Relaxed surfaces of Ir2CuB (Cmcm)

Miller indices refer to the conventional cell with roughly a = 2.9 Å, b = 11.6 Å, c = 5.7 Å. A slab's termination, or an adsorbate's site, needn't be the most stable one. Unless it was free, the lattice is the bulk crystal's, which may come from another functional.

A (010) slab (6 B, 6 Cu and 12 Ir atoms), relaxed in r2SCAN:
24
Lattice="2.8577 0 0 0 5.6905 0 0 0 31.7344" pbc="T T F"
Cu 0 1.423 7.322
Ir 1.429 0.044 8.925
Ir 1.429 2.801 8.925
B 0 4.268 9.517
B 1.429 1.423 10.535
Ir 0 2.89 11.273
Ir 0 5.646 11.273
Cu 1.429 1.423 12.973
Cu 1.429 4.268 12.97
Ir 0 0.031 14.676
Ir 0 2.814 14.676
B 1.429 4.268 15.4
B 0 1.423 16.334
Ir 1.429 2.877 17.058
Ir 1.429 5.659 17.058
Cu 0 1.423 18.764
Cu 0 4.268 18.761
Ir 1.429 0.045 20.462
Ir 1.429 2.801 20.462
B 0 4.268 21.199
B 1.429 1.423 22.217
Ir 0 2.889 22.81
Ir 0 5.647 22.81
Cu 1.429 4.268 24.413

A (010) slab (6 B, 6 Cu and 12 Ir atoms), relaxed in r2SCAN with the first 8 atoms held:
24
Lattice="2.8577 0 0 0 5.6905 0 0 0 30.0464" pbc="T T F"
Cu 1.429 1.423 12.985
Cu 1.429 4.268 12.97
Ir 0 0.029 14.689
Ir 0 2.816 14.689
B 1.429 4.268 15.42
B 0 1.423 16.345
Ir 1.429 2.875 17.076
Ir 1.429 5.661 17.076
Cu 0 1.423 7.243
Cu 0 4.268 7.215
Ir 1.429 0.031 8.889
Ir 1.429 2.814 8.889
B 0 4.268 9.594
B 1.429 1.423 10.536
Ir 0 2.878 11.259
Ir 0 5.658 11.259
Cu 0 1.423 18.781
Cu 0 4.268 18.79
Ir 1.429 0.054 20.475
Ir 1.429 2.791 20.475
B 0 4.268 21.181
B 1.429 1.423 22.346
Ir 0 2.916 22.796
Ir 0 5.62 22.796

A (130) slab (10 B, 10 Cu and 20 Ir atoms), relaxed in r2SCAN:
40
Lattice="5.6905 0 0 0 7.2201 0 0 0 25.217" pbc="T T F"
B 4.268 4.829 7.563
Cu 1.423 1.017 7.793
Cu 4.268 1.005 7.8
Ir 0.009 3.309 7.852
Ir 2.836 3.309 7.852
Ir 2.846 6.083 8.401
Ir 5.689 6.083 8.401
B 1.423 4.57 8.799
B 4.268 2.71 9.301
Ir 0.009 1.204 10.051
Ir 2.836 1.204 10.051
Ir 2.868 3.997 10.421
Ir 5.667 3.997 10.421
Cu 4.268 6.233 10.523
Cu 1.423 6.235 10.569
B 1.423 2.518 10.982
B 4.268 1.031 11.675
Ir 2.87 2.407 12.593
Ir 5.666 2.407 12.593
Cu 1.423 4.692 12.638
Cu 4.268 4.658 12.579
Ir 0.025 6.943 12.624
Ir 2.821 6.943 12.624
B 1.423 1.099 13.542
B 4.268 6.833 14.235
Cu 4.268 3.115 14.648
Cu 1.423 3.117 14.694
Ir 0.023 5.353 14.796
Ir 2.822 5.353 14.796
Ir 2.854 0.926 15.166
Ir 5.682 0.926 15.166
B 1.423 6.641 15.916
B 4.268 4.78 16.418
Ir 0.001 3.267 16.816
Ir 2.844 3.267 16.816
Cu 1.423 1.126 17.417
Cu 4.268 1.114 17.424
Ir 2.854 6.041 17.365
Ir 5.681 6.041 17.365
B 1.423 4.521 17.654

A (110) slab (16 B, 16 Cu and 32 Ir atoms), relaxed in r2SCAN:
64
Lattice="5.6905 0 0 0 11.9661 0 0 0 25.4236" pbc="T T F"
Cu 1.423 6.09 7.515
Cu 4.268 6.145 7.486
B 4.268 2.608 7.921
B 4.268 9.111 8.123
Ir 2.868 4.086 8.208
Ir 5.668 4.086 8.208
Ir 0.007 10.576 8.387
Ir 2.838 10.576 8.387
Ir 2.856 1.358 8.854
Ir 5.68 1.358 8.854
Ir 0.025 7.755 8.904
Ir 2.821 7.755 8.904
B 1.423 2.88 9.185
B 1.423 9.318 9.272
Cu 4.268 5.573 9.91
Cu 1.423 5.605 9.953
Cu 1.423 11.621 10.212
Cu 4.268 11.589 10.17
B 4.268 1.86 10.415
B 4.268 8.015 10.471
Ir 2.866 3.478 10.812
Ir 5.67 3.478 10.812
Ir 2.867 9.601 10.994
Ir 5.669 9.601 10.994
Ir 0.025 6.978 11.708
Ir 2.82 6.978 11.708
Ir 0.019 0.937 11.848
Ir 2.826 0.937 11.848
B 1.423 2.546 12.052
B 1.423 8.557 12.161
Cu 4.268 4.932 12.54
Cu 1.423 4.971 12.564
Cu 4.268 10.931 12.86
Cu 1.423 10.97 12.883
B 4.268 7.344 13.263
B 4.268 1.389 13.372
Ir 2.864 2.999 13.576
Ir 5.672 2.999 13.576
Ir 2.871 8.924 13.716
Ir 5.665 8.924 13.716
Ir 0.021 6.301 14.43
Ir 2.824 6.301 14.43
Ir 0.021 0.458 14.612
Ir 2.825 0.458 14.612
B 1.423 2.076 15.008
B 1.423 7.887 14.953
Cu 4.268 4.281 15.211
Cu 1.423 4.312 15.253
Cu 1.423 10.329 15.514
Cu 4.268 10.296 15.47
B 4.268 1.056 16.239
B 4.268 6.583 16.151
Ir 2.87 8.146 16.519
Ir 5.666 8.146 16.519
Ir 0.011 2.577 16.569
Ir 2.834 2.577 16.569
Ir 2.852 5.326 17.037
Ir 5.684 5.326 17.037
Ir 0.023 11.816 17.216
Ir 2.822 11.816 17.216
B 1.423 6.791 17.301
B 1.423 1.328 17.503
Cu 1.423 9.757 17.937
Cu 4.268 9.812 17.909

A (041) slab (8 B, 8 Cu and 16 Ir atoms), relaxed in r2SCAN:
32
Lattice="2.8577 0 0 -1.4288 12.7782 0 0 0 24.2352" pbc="T T F"
Ir 0 1.591 7.305
Cu 1.429 6.396 7.517
B 1.429 2.787 8.305
Cu 1.429 8.825 8.286
B 1.429 12.478 8.261
Ir 0 4.461 8.361
Ir 0 10.948 8.565
Ir 1.429 0.866 9.463
Ir 0 7.112 9.597
Ir 1.429 3.376 10.443
B 0 5.008 10.357
Cu 1.429 11.733 10.519
B 1.429 8.008 10.962
Ir 0 9.629 11.101
Cu 0 1.433 11.588
Ir 1.429 5.976 11.654
Cu 0 3.85 12.647
Ir 0 12.086 12.581
Ir 1.429 8.433 13.134
B 0 10.053 13.273
Cu 0 6.329 13.716
Ir 1.429 1.907 13.792
B 0 0.276 13.878
Ir 1.429 10.949 14.638
Ir 1.429 4.418 14.772
Ir 1.429 7.113 15.67
Ir 0 0.822 15.874
B 1.429 2.496 15.93
Cu 0 9.236 15.949
B 0 5.583 15.974
Cu 0 11.665 16.718
Ir 0 3.693 16.93

A (061) slab (12 B, 12 Cu and 24 Ir atoms), relaxed in r2SCAN:
48
Lattice="2.8577 0 0 -1.4288 18.033 0 0 0 26.2224" pbc="T T F"
Cu 1.429 15.576 7.247
Ir 0 10.875 7.663
Ir 0 13.801 8.402
B 1.429 12.179 8.546
Cu 0 3.086 8.88
B 0 9.176 8.878
Ir 0 16.483 9.164
Cu 0 5.573 9.342
Ir 1.429 7.702 9.355
Ir 1.429 10.497 9.929
Ir 1.429 1.307 9.998
B 1.429 17.731 10.131
B 0 14.702 10.331
Ir 1.429 13.107 10.637
Ir 1.429 4.053 10.862
Cu 0 8.74 11.185
Ir 1.429 15.895 11.447
B 1.429 2.092 11.913
Cu 0 11.345 11.947
Ir 1.429 6.759 12.029
B 0 5.145 12.085
Ir 0 0.475 12.199
Cu 0 13.992 12.718
Ir 0 3.239 13.057
Ir 1.429 9.407 13.165
Cu 0 16.687 13.505
Ir 1.429 12.171 14.024
B 1.429 7.501 14.137
Ir 0 5.887 14.193
Cu 1.429 1.301 14.275
B 0 10.554 14.31
Ir 1.429 14.784 14.775
Cu 1.429 3.906 15.037
Ir 0 8.593 15.36
Ir 1.429 17.572 15.586
B 0 15.977 15.891
B 1.429 12.948 16.091
Ir 0 11.339 16.225
Ir 0 2.149 16.293
Ir 0 4.944 16.867
Cu 1.429 7.073 16.881
Ir 0 14.196 17.059
B 1.429 3.47 17.344
Cu 1.429 9.56 17.342
B 0 0.467 17.677
Ir 0 16.878 17.821
Ir 1.429 1.771 18.559
Cu 1.429 15.103 18.975

A (100) slab (16 B, 16 Cu and 32 Ir atoms), relaxed in r2SCAN:
64
Lattice="5.6905 0 0 0 11.6199 0 0 0 24.3218" pbc="T T F"
Cu 1.423 5.802 7.239
Cu 4.268 5.818 7.239
B 1.423 2.852 7.346
B 4.268 8.768 7.346
Ir 0 1.359 7.385
Ir 2.846 1.359 7.385
Ir 0 10.261 7.385
Ir 2.845 10.261 7.385
Ir 2.852 4.03 8.394
Ir 5.684 4.03 8.394
Ir 0.007 7.59 8.394
Ir 2.839 7.59 8.394
B 4.268 2.451 8.467
B 1.423 9.169 8.467
Cu 1.423 0.025 8.988
Cu 4.268 11.595 8.988
Cu 1.423 5.834 9.857
Cu 4.268 5.786 9.857
B 1.423 3.527 9.959
B 4.268 8.093 9.959
Ir 0.012 1.872 10.073
Ir 2.834 1.872 10.073
Ir 2.857 9.748 10.073
Ir 5.679 9.748 10.073
Cu 1.423 0.021 11.392
Cu 4.268 11.599 11.392
B 4.268 2.559 11.508
Ir 2.864 4.204 11.471
Ir 5.671 4.204 11.471
Ir 0.019 7.415 11.471
Ir 2.826 7.415 11.471
B 1.423 9.061 11.508
B 1.423 3.251 12.814
B 4.268 8.369 12.814
Ir 0.019 1.605 12.851
Ir 2.826 1.605 12.851
Cu 1.423 5.831 12.93
Cu 4.268 5.789 12.93
Ir 2.864 10.014 12.851
Ir 5.671 10.014 12.851
Ir 2.857 3.938 14.249
Ir 5.679 3.938 14.249
Ir 0.012 7.682 14.249
Ir 2.834 7.682 14.249
B 4.268 2.283 14.362
B 1.423 9.337 14.362
Cu 1.423 0.024 14.465
Cu 4.268 11.596 14.465
Cu 1.423 5.835 15.334
Cu 4.268 5.785 15.334
Ir 0.007 1.78 15.928
Ir 2.839 1.78 15.928
B 1.423 3.359 15.855
B 4.268 8.261 15.855
Ir 2.852 9.84 15.928
Ir 5.684 9.84 15.928
Ir 0 4.451 16.937
Ir 2.845 4.451 16.937
Ir 0 7.169 16.937
Ir 2.846 7.169 16.937
B 4.268 2.958 16.976
B 1.423 8.662 16.976
Cu 4.268 0.008 17.083
Cu 1.423 11.612 17.083
